Relaxed structures: Fr2CsAgF6

In Fr2CsAgF6, every Ag atom was replaced by Cu or Au. Each began in the structure of Fr2CsAgF6, and the atoms and the lattice relaxed within its symmetry.

Fr2CsAgF6 (Fm-3m), relaxed in r2SCAN:
{"group": "Fm-3m", "cell": {"a": 9.676}, "sites": [["Ag", "4b", 0, 0, 0.5], ["Cs", "4a", 0, 0, 0], ["F", "24e", 0, 0, 0.2841], ["Fr", "8c", 0.25, 0.25, 0.25]]}

Fr2CsAgF6 (Fm-3m), relaxed in PBEsol:
{"group": "Fm-3m", "cell": {"a": 9.596}, "sites": [["Ag", "4b", 0, 0, 0.5], ["Cs", "4a", 0, 0, 0], ["F", "24e", 0, 0, 0.2823], ["Fr", "8c", 0.25, 0.25, 0.25]]}

Fr2CsAgF6 (Fm-3m), relaxed in HSE06:
{"group": "Fm-3m", "cell": {"a": 9.741}, "sites": [["Ag", "4b", 0, 0, 0.5], ["Cs", "4a", 0, 0, 0], ["F", "24e", 0, 0, 0.2854], ["Fr", "8c", 0.25, 0.25, 0.25]]}

Fr2CsCuF6 (Fm-3m), spin-polarized, relaxed in PBEsol:
{"group": "Fm-3m", "cell": {"a": 9.356}, "sites": [["Cs", "4a", 0, 0, 0], ["Cu", "4b", 0, 0, 0.5], ["F", "24e", 0, 0, 0.2958], ["Fr", "8c", 0.25, 0.25, 0.25]]}

Fr2CsCuF6 (Fm-3m), spin-polarized, relaxed in HSE06:
{"group": "Fm-3m", "cell": {"a": 9.484}, "sites": [["Cs", "4a", 0, 0, 0], ["Cu", "4b", 0, 0, 0.5], ["F", "24e", 0, 0, 0.2998], ["Fr", "8c", 0.25, 0.25, 0.25]]}

Fr2CsAuF6 (Fm-3m), relaxed in PBEsol:
{"group": "Fm-3m", "cell": {"a": 9.681}, "sites": [["Au", "4b", 0, 0, 0.5], ["Cs", "4a", 0, 0, 0], ["F", "24e", 0, 0, 0.2807], ["Fr", "8c", 0.25, 0.25, 0.25]]}

Fr2CsAuF6 (Fm-3m), relaxed in HSE06:
{"group": "Fm-3m", "cell": {"a": 9.83}, "sites": [["Au", "4b", 0, 0, 0.5], ["Cs", "4a", 0, 0, 0], ["F", "24e", 0, 0, 0.284], ["Fr", "8c", 0.25, 0.25, 0.25]]}

Fr2CsCuF6 (Fm-3m), held on the lattice of Fr2CsAgF6, spin-polarized, relaxed in r2SCAN:
{"group": "Fm-3m", "cell": {"a": 9.679}, "sites": [["Cs", "4a", 0, 0, 0], ["Cu", "4b", 0, 0, 0.5], ["F", "24e", 0, 0, 0.3018], ["Fr", "8c", 0.25, 0.25, 0.25]]}

Fr2CsCuF6 (Fm-3m), held on the lattice of Fr2CsAgF6, spin-polarized, relaxed in PBEsol:
{"group": "Fm-3m", "cell": {"a": 9.596}, "sites": [["Cs", "4a", 0, 0, 0], ["Cu", "4b", 0, 0, 0.5], ["F", "24e", 0, 0, 0.2991], ["Fr", "8c", 0.25, 0.25, 0.25]]}

Fr2CsCuF6 (Fm-3m), held on the lattice of Fr2CsAgF6, spin-polarized, relaxed in HSE06:
{"group": "Fm-3m", "cell": {"a": 9.745}, "sites": [["Cs", "4a", 0, 0, 0], ["Cu", "4b", 0, 0, 0.5], ["F", "24e", 0, 0, 0.3035], ["Fr", "8c", 0.25, 0.25, 0.25]]}
